Relaxed structures from a DFT study of a Si vacancy near the interface of SiO2 on the polar faces of 4H-SiC

They can include metastable forms and reference structures, such as a clean host or a free molecule. Learned potentials proposed many of the starting structures, and made any amorphous part.

A periodic cell (C91H8O63Si119, charge +1, net moment 1 μB), relaxed in HSE06:
281
Lattice="11.0972 0 0 -0.4268 11.089 0 -0.8096 0.6209 25.9901" pbc="T T T"
C 4.045 4.628 0.52
C 3.153 7.619 0.648
C 4.925 1.626 0.667
C 0.955 5.296 0.742
C 6.14 6.859 0.726
C 8.258 9.029 0.723
C 10.838 0.11 0.79
C 7.949 1.043 0.756
C 1.874 2.376 0.783
C 9.999 3.047 0.814
C 7.016 3.885 0.803
C 9.169 6.064 0.824
C 0.168 8.286 0.827
C 5.292 9.811 0.803
C 2.306 10.556 0.781
Si 3.617 2.891 1.247
Si 2.737 5.846 1.184
Si 5.719 5.125 1.31
Si 4.86 8.08 1.349
Si 7.019 10.322 1.291
Si 1.447 0.656 1.399
Si 6.582 2.17 1.373
Si 0.593 3.574 1.402
Si 8.722 4.316 1.407
Si 7.837 7.319 1.365
Si 1.881 8.814 1.359
Si 9.966 9.496 1.394
Si 4.021 11.038 1.379
Si 9.619 1.36 1.518
Si -0.242 6.58 1.452
C 2.734 5.836 3.142
C 3.608 2.891 3.182
C 5.71 5.107 3.215
C 4.859 8.066 3.238
C 7.015 10.305 3.215
C 1.456 0.661 3.281
C 6.577 2.146 3.261
C 0.604 3.602 3.282
C 8.717 4.353 3.282
C -0.241 6.566 3.308
C 7.855 7.316 3.254
C 1.889 8.799 3.251
C 9.981 9.516 3.279
C 4.021 11.029 3.262
C 9.585 1.381 3.354
Si 2.326 4.117 3.829
Si 4.43 6.336 3.835
Si 6.155 0.423 3.879
Si 3.173 1.171 3.871
Si 0.195 1.887 3.931
Si 8.282 2.627 3.902
Si 5.295 3.385 3.86
Si 10.427 4.836 3.9
Si 7.419 5.591 3.868
Si 1.479 7.064 3.856
Si 9.56 7.798 3.9
Si 6.569 8.566 3.854
Si 3.59 9.302 3.878
Si 0.601 10.019 3.889
Si 8.705 10.743 3.914
C 2.327 4.114 5.747
C 4.431 6.338 5.748
C 6.154 0.412 5.775
C 3.175 1.162 5.781
C 0.185 1.885 5.806
C 8.281 2.626 5.784
C 5.3 3.383 5.767
C 10.424 4.839 5.779
C 7.423 5.593 5.764
C 1.47 7.064 5.756
C 9.557 7.801 5.787
C 6.558 8.558 5.768
C 3.586 9.297 5.78
C 0.601 10.022 5.787
C 8.698 10.745 5.797
Si 1.468 0.66 6.406
Si 9.56 1.386 6.391
Si 6.572 2.135 6.389
Si 3.602 2.885 6.394
Si 0.621 3.617 6.379
Si 8.709 4.355 6.378
Si 5.715 5.117 6.381
Si 2.739 5.836 6.375
Si -0.243 6.569 6.367
Si 7.836 7.322 6.383
Si 4.85 8.057 6.39
Si 1.885 8.788 6.38
Si 9.987 9.525 6.401
Si 6.99 10.27 6.42
Si 4.03 11.015 6.411
C -0.243 6.573 8.244
C 1.471 0.662 8.298
C 9.56 1.38 8.264
C 6.569 2.128 8.273
C 3.607 2.878 8.295
C 0.626 3.612 8.258
C 8.713 4.353 8.257
C 5.712 5.135 8.279
C 2.724 5.823 8.292
C 7.824 7.336 8.268
C 4.825 8.05 8.321
C 1.869 8.793 8.287
C 9.99 9.533 8.285
C 6.984 10.266 8.321
C 4.038 10.999 8.323
Si 10.02 3.095 8.848
Si 6.975 3.865 8.844
Si 9.131 6.112 8.828
Si 7.857 0.913 8.926
Si 4.879 1.641 8.948
Si 1.901 2.394 8.92
Si 4.025 4.602 8.912
Si 1.01 5.328 8.896
Si 3.113 7.545 8.887
Si 0.156 8.29 8.886
Si 8.284 9.047 8.917
Si 2.326 10.519 8.907
Si -0.675 11.261 8.908
Si 6.123 6.868 8.957
Si 5.295 9.736 8.991
C 10.042 3.087 10.706
C 6.959 3.889 10.692
C 9.135 6.122 10.674
C 7.869 0.927 10.832
C 1.916 2.399 10.823
C 4.031 4.644 10.81
C 1.018 5.333 10.8
C 0.175 8.27 10.77
C 8.314 9.054 10.808
C 2.354 10.473 10.788
C -0.659 11.27 10.798
C 4.89 1.616 10.872
C 6.079 7.002 10.895
C 5.333 9.595 10.937
Si 8.722 4.355 11.094
Si 1.484 0.659 11.4
Si 5.758 5.165 11.4
Si 2.709 5.81 11.419
Si -0.289 6.548 11.398
Si 7.885 7.325 11.413
Si 1.853 8.774 11.366
Si 10.022 9.547 11.401
Si 9.587 1.42 11.457
Si 6.604 2.18 11.459
Si 3.605 2.89 11.502
Si 0.595 3.599 11.454
Si 7.042 10.273 11.466
Si 4.053 10.931 11.498
C 5.333 8.184 11.63
C 8.758 4.335 12.815
C 1.508 0.673 13.246
C 5.016 8.075 13.185
C 1.929 8.765 13.217
C 5.844 5.085 13.251
C 2.812 5.896 13.293
C -0.264 6.525 13.292
C 7.941 7.268 13.291
C 10.054 9.553 13.264
C 7.061 10.294 13.339
C 9.605 1.454 13.425
C 6.636 2.186 13.384
C 3.602 2.93 13.449
C 0.584 3.623 13.395
C 4.046 10.98 13.395
Si 10.211 4.786 13.844
Si 7.665 5.438 13.791
Si 4.606 6.335 13.831
Si 8.375 2.881 13.877
Si 1.442 7.073 13.868
Si 9.628 7.812 13.857
Si 6.72 8.538 13.946
Si 3.626 9.199 13.93
Si 0.663 10.041 13.852
Si 8.768 10.779 13.94
Si 6.199 0.435 13.969
Si 3.188 1.148 13.956
Si 0.249 1.866 13.981
Si 5.369 3.43 13.954
Si 2.267 4.206 14.01
C 8.74 4.405 15.133
H 1.301 7.177 15.312
O 4.821 6.236 15.467
O 9.572 7.944 15.481
O 3.427 8.87 15.538
O 0.752 10.191 15.491
O 6.075 0.453 15.576
O 2.976 1.04 15.58
O 0.447 1.633 15.63
O 5.526 3.686 15.57
O 2.006 4.544 15.606
O 7.023 8.567 15.578
O 8.781 10.51 15.563
Si 8.516 9.002 16.132
Si 1.557 0.534 16.203
H 8.725 4.446 16.217
Si 5.201 4.995 16.469
O 2.451 6.793 17.042
Si 3.13 8.267 17.044
Si 6.237 0.756 17.143
H 10.41 1.765 17.102
Si 2.407 5.18 17.06
O 7.459 1.791 17.312
O 3.894 4.639 17.342
O 6.277 5.35 17.609
O 4.892 1.447 17.73
O 4.575 8.209 17.745
O 8.773 8.945 17.694
O 6.11 10.414 17.844
O 1.212 11.5 17.8
O 10.018 1.538 17.952
O 2.145 9.156 17.969
O 1.523 4.623 18.288
Si 8.611 2.163 18.384
O 8.725 3.785 18.493
Si 5.603 9.084 18.622
O 8.963 6.478 18.696
Si 8.405 7.982 18.936
Si 1.502 10.319 18.905
O 6.795 8.08 19.038
Si 4.558 2.236 19.112
O 3 2.644 19.227
Si 5.881 5.065 19.202
O 5.496 3.506 19.329
Si 8.699 5.075 19.475
Si 1.893 3.742 19.618
O 0.106 9.972 19.631
H 4.823 5.948 19.683
O 8.17 1.473 19.778
O 4.873 9.585 19.954
O 0.536 3.037 20.146
O 7.216 5.241 20.098
O 2.529 10.669 20.124
O 4.954 1.2 20.276
O 9.07 8.58 20.261
O 9.775 4.846 20.647
Si 4.073 10.79 20.646
O 2.441 4.68 20.848
Si -0.978 9.678 20.799
Si 8.692 1.158 21.27
Si -0.501 3.596 21.273
O 9.272 10.974 21.27
O 9.575 2.445 21.723
O 1.054 6.697 21.766
O -0.226 9.013 22.071
O 7.374 0.928 22.208
Si 1.665 5.247 22.162
O 4.536 10.694 22.195
O 0.432 4.207 22.467
Si 0.195 7.631 22.768
Si 5.635 11.531 23.058
O 9.972 6.789 23.23
O 2.542 5.487 23.501
O 5.225 1.565 23.837
O 8.821 4.462 24.141
O 1.141 7.91 24.059
O 9.738 2.029 24.347
O 4.121 3.694 24.256
O 5.07 5.991 24.34
O 3.924 8.182 24.299
O 6.665 8.244 24.319
O 6.16 10.65 24.296
O 2.627 1.577 24.392
O 2.369 10.113 24.361
O 8.705 10.372 24.371
O -0.01 11.256 24.364
Si 9.583 5.878 24.498
Si 3.674 5.169 24.617
Si 4.083 2.195 24.764
Si 5.306 7.513 24.846
Si 2.428 8.559 24.785
Si 7.303 9.674 24.854
Si 1.491 11.322 24.926
Si 9.62 11.629 24.915
Si 8.781 3.12 25.078
O -0.109 5.661 25.323
O 7.43 2.142 25.372
O 8.549 6.765 25.384
H 0.984 3.004 25.678
H 6.234 4.492 25.699
H -0.662 8.862 25.723
H 4.454 10.443 25.7

A periodic cell (C91H8O63Si119), relaxed in HSE06:
281
Lattice="11.0972 0 0 -0.4268 11.089 0 -0.8096 0.6209 25.9901" pbc="T T T"
C 4.059 4.633 0.507
C 3.167 7.623 0.633
C 7.963 1.045 0.736
C 4.933 1.632 0.653
C 0.968 5.298 0.727
C 6.155 6.861 0.707
C 8.272 9.029 0.707
C 10.85 0.112 0.773
C 1.886 2.38 0.765
C 10.013 3.05 0.797
C 7.032 3.889 0.783
C 9.183 6.065 0.81
C 0.182 8.288 0.809
C 5.305 9.816 0.785
C 2.317 10.559 0.766
Si 3.627 2.896 1.237
Si 2.751 5.85 1.174
Si 5.735 5.127 1.296
Si 4.875 8.085 1.335
Si 1.894 8.817 1.348
Si 7.033 10.325 1.275
Si 1.458 0.661 1.386
Si 6.596 2.174 1.355
Si 0.606 3.577 1.391
Si 8.737 4.317 1.396
Si -0.227 6.582 1.44
Si 7.853 7.32 1.352
Si 9.981 9.498 1.381
Si 4.034 11.042 1.366
Si 9.632 1.364 1.504
C 2.75 5.84 3.124
C 6.595 2.149 3.238
C 3.62 2.896 3.161
C 5.727 5.109 3.195
C 7.876 7.317 3.233
C 4.877 8.07 3.216
C 1.905 8.803 3.234
C 7.034 10.311 3.192
C 4.035 11.034 3.242
C 1.468 0.667 3.262
C 9.602 1.386 3.336
C 0.618 3.607 3.266
C 8.736 4.354 3.266
C -0.221 6.569 3.29
C 9.999 9.519 3.259
Si 5.309 3.383 3.84
Si 2.341 4.122 3.819
Si 4.448 6.339 3.82
Si 1.497 7.069 3.849
Si 6.591 8.57 3.832
Si 6.171 0.427 3.86
Si 3.184 1.177 3.854
Si 0.21 1.893 3.922
Si 8.298 2.631 3.892
Si 10.445 4.842 3.893
Si 7.438 5.592 3.852
Si 9.583 7.802 3.885
Si 3.607 9.305 3.863
Si 0.618 10.025 3.878
Si 8.727 10.748 3.898
C 6.17 0.414 5.75
C 5.312 3.374 5.737
C 2.344 4.119 5.726
C 7.442 5.593 5.741
C 4.454 6.341 5.722
C 1.495 7.07 5.741
C 6.59 8.563 5.73
C 3.183 1.171 5.753
C 0.201 1.895 5.794
C 8.296 2.63 5.771
C 10.443 4.847 5.77
C 9.589 7.806 5.764
C 3.608 9.301 5.755
C 0.62 10.029 5.768
C 8.726 10.753 5.775
Si 5.728 5.104 6.347
Si 1.482 0.666 6.4
Si 9.579 1.393 6.384
Si 6.585 2.133 6.376
Si 3.613 2.888 6.382
Si 0.641 3.626 6.377
Si 8.727 4.36 6.372
Si 2.763 5.836 6.37
Si -0.214 6.577 6.368
Si 7.87 7.327 6.35
Si 4.885 8.065 6.364
Si 1.906 8.798 6.378
Si 10.012 9.53 6.396
Si 7.019 10.276 6.387
Si 4.035 11.025 6.382
C 5.724 5.102 8.222
C -0.208 6.583 8.244
C 7.87 7.337 8.218
C 1.481 0.669 8.289
C 9.577 1.391 8.255
C 6.581 2.122 8.259
C 3.614 2.881 8.28
C 0.645 3.627 8.254
C 8.73 4.359 8.25
C 2.76 5.831 8.258
C 4.888 8.062 8.273
C 1.906 8.801 8.26
C 10.014 9.536 8.28
C 7.022 10.278 8.272
C 4.032 11.02 8.272
Si 10.04 3.107 8.846
Si 6.989 3.856 8.832
Si 9.163 6.12 8.822
Si 7.876 0.913 8.915
Si 4.882 1.646 8.937
Si 1.911 2.4 8.919
Si 4.035 4.606 8.906
Si 1.056 5.345 8.905
Si 6.174 6.821 8.857
Si 3.18 7.558 8.887
Si 0.204 8.303 8.897
Si 8.297 9.046 8.897
Si 5.315 9.788 8.905
Si 2.335 10.52 8.909
Si -0.663 11.267 8.904
C 10.051 3.097 10.706
C 6.982 3.835 10.683
C 9.171 6.127 10.672
C 6.307 6.694 10.696
C 3.002 7.505 10.735
C 7.89 0.924 10.827
C 1.906 2.41 10.825
C 4.037 4.601 10.815
C 1.049 5.332 10.815
C 0.193 8.302 10.79
C 8.302 9.05 10.795
C 5.36 9.968 10.76
C 2.325 10.528 10.801
C -0.666 11.28 10.795
C 4.876 1.65 10.868
Si 8.729 4.36 11.087
Si 1.471 0.68 11.405
Si 6.606 2.154 11.448
Si 5.759 5.077 11.396
Si -0.247 6.564 11.393
Si 7.892 7.319 11.405
Si 1.898 8.817 11.432
Si 10.016 9.55 11.391
Si 9.592 1.432 11.452
Si 3.597 2.899 11.497
Si 0.6 3.619 11.453
Si 2.769 5.823 11.458
Si 7.041 10.276 11.461
Si 4.005 10.994 11.5
C 8.737 4.347 12.811
C 1.475 0.685 13.263
C 5.815 5.089 13.274
C -0.279 6.536 13.293
C 7.901 7.281 13.302
C 1.885 8.803 13.304
C 10.019 9.565 13.258
C 7.028 10.284 13.349
C 9.586 1.461 13.427
C 6.622 2.179 13.377
C 0.564 3.631 13.406
C 2.788 5.861 13.353
C 4.014 10.988 13.417
C 3.58 2.928 13.459
Si 10.194 4.798 13.839
Si 7.639 5.443 13.794
Si 9.61 7.822 13.848
C 4.925 8.079 13.779
Si 8.357 2.887 13.868
Si 1.428 7.073 13.893
Si 0.615 10.054 13.883
Si 8.742 10.786 13.935
Si 6.17 0.435 13.973
Si 3.156 1.159 13.964
Si 0.226 1.88 13.994
Si 5.349 3.411 13.959
Si 2.245 4.201 14.04
Si 4.546 6.28 13.951
Si 6.701 8.546 14.032
Si 3.525 9.255 14.103
C 8.722 4.41 15.128
H 1.277 7.129 15.341
O 9.601 7.963 15.479
O 0.654 10.226 15.525
O 6.062 0.457 15.589
O 2.946 1.036 15.593
O 5.516 3.588 15.593
O 4.754 6.088 15.578
O 7.074 8.582 15.649
O 8.787 10.536 15.567
O 0.429 1.667 15.655
O 1.991 4.488 15.655
O 3.227 9.01 15.718
Si 1.525 0.546 16.222
H 8.706 4.448 16.213
Si 8.571 9.028 16.151
Si 5.17 4.853 16.539
H 10.394 1.78 17.082
Si 2.396 5.122 17.1
O 2.448 6.737 17.105
Si 6.213 0.775 17.151
Si 3.04 8.25 17.151
O 7.451 1.791 17.329
O 3.86 4.519 17.422
O 4.886 1.501 17.746
O 6.256 5.231 17.665
O 8.832 8.968 17.718
O 4.517 8.208 17.792
O 1.229 11.474 17.82
O 10.019 1.563 17.945
O 6.048 10.434 17.873
O 2.034 9.055 18.128
O 1.492 4.578 18.326
Si 8.609 2.169 18.389
O 8.714 3.791 18.519
Si 5.57 9.085 18.631
O 8.946 6.493 18.717
Si 8.403 8.006 18.94
O 6.791 8.097 19.001
Si 1.459 10.317 18.961
Si 4.537 2.223 19.158
O 2.972 2.595 19.295
Si 5.866 5.035 19.265
O 5.453 3.493 19.471
Si 8.689 5.086 19.491
Si 1.871 3.708 19.654
H 4.826 5.956 19.715
O 0.047 10.052 19.682
O 8.18 1.466 19.781
O 4.862 9.548 19.994
O 7.214 5.239 20.137
O 0.514 3.012 20.196
O 2.505 10.655 20.172
O 4.956 1.15 20.279
O 9.032 8.603 20.287
O 9.779 4.866 20.655
Si 4.055 10.757 20.673
Si 10.075 9.701 20.839
O 2.425 4.662 20.871
Si 8.665 1.177 21.287
Si -0.523 3.609 21.299
O 9.232 10.986 21.337
O 9.529 2.475 21.742
O 1.053 6.704 21.764
O -0.245 9.019 22.086
O 7.338 0.952 22.205
Si 1.652 5.252 22.174
O 4.519 10.678 22.223
O 0.411 4.225 22.491
Si 0.194 7.636 22.769
Si 5.62 11.531 23.066
O 9.972 6.79 23.221
O 2.536 5.5 23.506
O 5.219 1.568 23.842
O 8.832 4.459 24.122
O 1.146 7.918 24.052
O 4.114 3.7 24.236
O 9.757 2.031 24.335
O 5.075 5.994 24.32
O 3.933 8.185 24.282
O 6.673 8.25 24.297
O 2.379 10.117 24.346
O 6.168 10.656 24.295
O -0.002 11.249 24.348
O 2.624 1.583 24.379
O 8.711 10.376 24.355
Si 9.591 5.875 24.488
Si 3.679 5.175 24.611
Si 4.076 2.204 24.76
Si 5.316 7.516 24.831
Si 2.439 8.563 24.776
Si 7.313 9.675 24.844
Si 1.498 11.322 24.915
Si 9.632 11.628 24.903
Si 8.797 3.12 25.064
O -0.099 5.666 25.307
O 7.446 2.143 25.352
O 8.552 6.76 25.369
H 0.993 3.009 25.662
H 6.254 4.497 25.679
H -0.646 8.864 25.705
H 4.466 10.448 25.683

A periodic cell (C91H8O63Si119, net moment 2 μB), relaxed in HSE06:
281
Lattice="11.0972 0 0 -0.4268 11.089 0 -0.8096 0.6209 25.9901" pbc="T T T"
C 4.054 4.631 0.508
C 3.164 7.621 0.636
C 7.96 1.044 0.739
C 4.93 1.632 0.656
C 0.965 5.295 0.73
C 6.151 6.859 0.708
C 8.268 9.028 0.708
C 10.847 0.11 0.778
C 1.883 2.377 0.77
C 10.011 3.048 0.802
C 7.029 3.886 0.784
C 9.18 6.063 0.811
C 0.177 8.285 0.811
C 5.301 9.815 0.785
C 2.314 10.557 0.769
Si 3.623 2.895 1.241
Si 2.746 5.847 1.176
Si 5.732 5.125 1.296
Si 4.872 8.083 1.335
Si 1.889 8.814 1.349
Si 7.03 10.325 1.276
Si 1.455 0.658 1.391
Si 6.593 2.172 1.359
Si 0.603 3.575 1.396
Si 8.733 4.315 1.398
Si -0.231 6.58 1.442
Si 7.85 7.317 1.352
Si 9.976 9.496 1.384
Si 4.031 11.041 1.367
Si 9.629 1.361 1.509
C 2.744 5.836 3.125
C 6.59 2.147 3.243
C 3.616 2.893 3.167
C 5.723 5.105 3.194
C 7.872 7.314 3.232
C 4.873 8.068 3.215
C 1.898 8.8 3.233
C 7.03 10.31 3.192
C 4.031 11.033 3.243
C 1.464 0.663 3.268
C 9.597 1.383 3.341
C 0.614 3.603 3.272
C 8.73 4.351 3.269
C -0.227 6.565 3.293
C 9.994 9.516 3.263
Si 5.305 3.382 3.845
Si 2.337 4.119 3.825
Si 4.442 6.334 3.815
Si 6.589 8.568 3.828
Si 6.167 0.425 3.864
Si 3.181 1.174 3.859
Si 0.206 1.89 3.928
Si 8.293 2.628 3.896
Si 10.439 4.838 3.896
Si 7.432 5.59 3.853
Si 1.492 7.066 3.851
Si 9.577 7.799 3.889
Si 3.6 9.304 3.858
Si 0.613 10.021 3.882
Si 8.721 10.745 3.903
C 5.308 3.374 5.744
C 2.338 4.116 5.735
C 7.436 5.591 5.743
C 4.446 6.334 5.712
C 1.488 7.065 5.745
C 6.588 8.562 5.721
C 3.6 9.3 5.745
C 6.165 0.412 5.755
C 3.18 1.166 5.76
C 0.195 1.89 5.801
C 8.29 2.626 5.775
C 10.436 4.842 5.773
C 9.58 7.802 5.768
C 0.616 10.023 5.774
C 8.719 10.749 5.782
Si 4.879 8.061 6.334
Si 1.478 0.661 6.404
Si 9.571 1.389 6.391
Si 6.58 2.133 6.382
Si 3.609 2.884 6.389
Si 0.634 3.622 6.383
Si 8.72 4.356 6.374
Si 5.722 5.107 6.352
Si 2.759 5.836 6.375
Si -0.223 6.572 6.37
Si 7.858 7.324 6.353
Si 1.904 8.791 6.38
Si 10.006 9.525 6.399
Si 7.01 10.271 6.392
Si 4.032 11.017 6.385
C 5.716 5.112 8.234
C -0.222 6.576 8.245
C 7.854 7.333 8.226
C 4.881 8.057 8.204
C 1.476 0.663 8.292
C 9.567 1.385 8.264
C 6.574 2.123 8.267
C 3.611 2.873 8.288
C 0.638 3.624 8.261
C 8.72 4.355 8.252
C 2.756 5.834 8.271
C 1.907 8.789 8.268
C 10.01 9.529 8.283
C 7.008 10.272 8.284
C 4.032 11.006 8.282
Si 6.976 3.863 8.839
Si 9.146 6.116 8.823
Si 7.86 0.908 8.923
Si 4.878 1.631 8.944
Si 1.905 2.395 8.925
Si 10.03 3.104 8.852
Si 4.029 4.599 8.914
Si 1.05 5.346 8.906
Si 6.145 6.843 8.854
Si 3.205 7.562 8.881
Si 0.202 8.293 8.895
Si 8.294 9.042 8.9
Si 5.302 9.751 8.895
Si 2.329 10.512 8.911
Si -0.668 11.262 8.908
C 10.036 3.097 10.712
C 6.945 3.89 10.692
C 9.11 6.138 10.672
C 7.836 0.892 10.837
C 1.902 2.403 10.827
C 4.032 4.585 10.819
C 1.065 5.367 10.811
C 6.011 6.981 10.769
C 3.398 7.612 10.803
C 0.235 8.28 10.783
C 8.31 9.046 10.794
C 5.261 9.548 10.822
C 2.323 10.511 10.798
C -0.671 11.273 10.796
C 4.881 1.584 10.873
Si 8.707 4.364 11.091
C 4.893 8.039 11.061
Si 1.472 0.667 11.403
Si 5.722 5.174 11.39
Si 2.813 5.868 11.445
Si -0.275 6.563 11.386
Si 7.815 7.338 11.393
Si 1.964 8.78 11.411
Si 10.036 9.536 11.387
Si 9.569 1.413 11.455
Si 6.582 2.172 11.454
Si 3.602 2.868 11.499
Si 0.606 3.629 11.454
Si 6.985 10.207 11.453
Si 4.029 10.89 11.482
C 8.715 4.34 12.813
C 10.025 9.555 13.25
C 1.486 0.665 13.258
C 5.775 5.218 13.275
C 2.786 5.87 13.34
C -0.302 6.516 13.279
C 7.911 7.279 13.294
C 1.866 8.762 13.284
C 9.578 1.452 13.426
C 6.592 2.207 13.381
C 0.562 3.626 13.404
C 7.016 10.257 13.352
C 4.042 10.86 13.406
C 3.588 2.898 13.454
Si 10.179 4.786 13.835
Si 7.626 5.455 13.79
Si 9.612 7.818 13.837
Si 8.339 2.884 13.872
Si 5.323 3.49 13.947
Si 1.395 7.04 13.872
Si 0.626 10.034 13.873
Si 8.741 10.769 13.924
Si 6.161 0.419 13.965
Si 3.181 1.092 13.956
Si 0.232 1.868 13.986
Si 2.258 4.196 14.027
Si 4.502 6.534 13.962
Si 6.718 8.505 14.094
Si 3.535 9.042 14.091
C 8.708 4.411 15.128
H 1.259 7.108 15.323
O 9.629 7.957 15.469
O 0.673 10.2 15.517
O 6.061 0.472 15.577
O 2.968 0.994 15.584
O 0.446 1.649 15.644
O 5.497 3.713 15.571
O 2.006 4.486 15.644
O 4.767 6.259 15.578
O 8.809 10.53 15.558
O 7.119 8.568 15.705
O 3.281 8.953 15.721
Si 1.538 0.526 16.21
H 8.696 4.452 16.213
Si 8.621 9.028 16.164
Si 5.172 4.988 16.512
Si 6.215 0.774 17.139
H 10.404 1.777 17.08
Si 2.388 5.132 17.089
O 2.405 6.746 17.11
Si 3.051 8.232 17.169
O 7.455 1.786 17.325
O 3.879 4.608 17.403
O 6.265 5.322 17.647
O 4.888 1.5 17.73
O 8.902 8.977 17.729
O 4.515 8.188 17.841
O 6.045 10.427 17.849
O 1.23 11.476 17.811
O 10.024 1.568 17.942
O 2.048 9.07 18.12
O 1.495 4.564 18.311
Si 8.613 2.172 18.383
O 8.713 3.795 18.505
Si 5.588 9.087 18.634
O 8.973 6.497 18.71
Si 8.438 8.012 18.937
O 6.827 8.115 18.987
Si 1.477 10.329 18.957
Si 4.561 2.241 19.137
Si 5.88 5.067 19.241
O 2.999 2.616 19.283
O 5.484 3.514 19.407
Si 8.702 5.09 19.479
Si 1.883 3.712 19.647
H 4.835 5.963 19.726
O 0.075 10.061 19.699
O 8.188 1.474 19.78
O 4.907 9.575 20.002
O 7.226 5.256 20.12
O 0.533 3.006 20.194
O 2.537 10.676 20.152
O 4.985 1.179 20.267
O 9.061 8.598 20.293
O 9.791 4.858 20.641
Si 4.084 10.784 20.662
Si -1.004 9.705 20.845
O 2.428 4.676 20.86
Si 8.675 1.181 21.285
Si -0.509 3.606 21.291
O 9.238 10.987 21.333
O 9.545 2.474 21.741
O 1.053 6.711 21.763
O -0.238 9.027 22.101
O 7.349 0.962 22.209
Si 1.657 5.259 22.168
O 4.522 10.707 22.218
O 0.419 4.228 22.484
Si 0.194 7.637 22.773
Si 5.629 11.544 23.068
O 9.973 6.788 23.223
O 2.54 5.506 23.5
O 5.23 1.578 23.853
O 8.831 4.457 24.125
O 1.144 7.91 24.06
O 4.104 3.699 24.236
O 9.756 2.03 24.338
O 5.074 5.992 24.323
O 3.931 8.182 24.285
O 6.671 8.249 24.3
O 2.375 10.112 24.348
O 6.17 10.656 24.292
O 2.628 1.577 24.381
O 8.711 10.375 24.358
O -0.003 11.25 24.352
Si 9.589 5.873 24.489
Si 3.675 5.176 24.611
Si 4.076 2.205 24.763
Si 5.314 7.514 24.833
Si 2.437 8.559 24.779
Si 7.311 9.675 24.845
Si 1.497 11.32 24.918
Si 9.63 11.628 24.907
Si 8.796 3.119 25.068
O -0.102 5.66 25.31
O 7.447 2.141 25.356
O 8.55 6.758 25.37
H 0.99 3.007 25.667
H 6.251 4.491 25.681
H -0.655 8.861 25.707
H 4.462 10.447 25.683
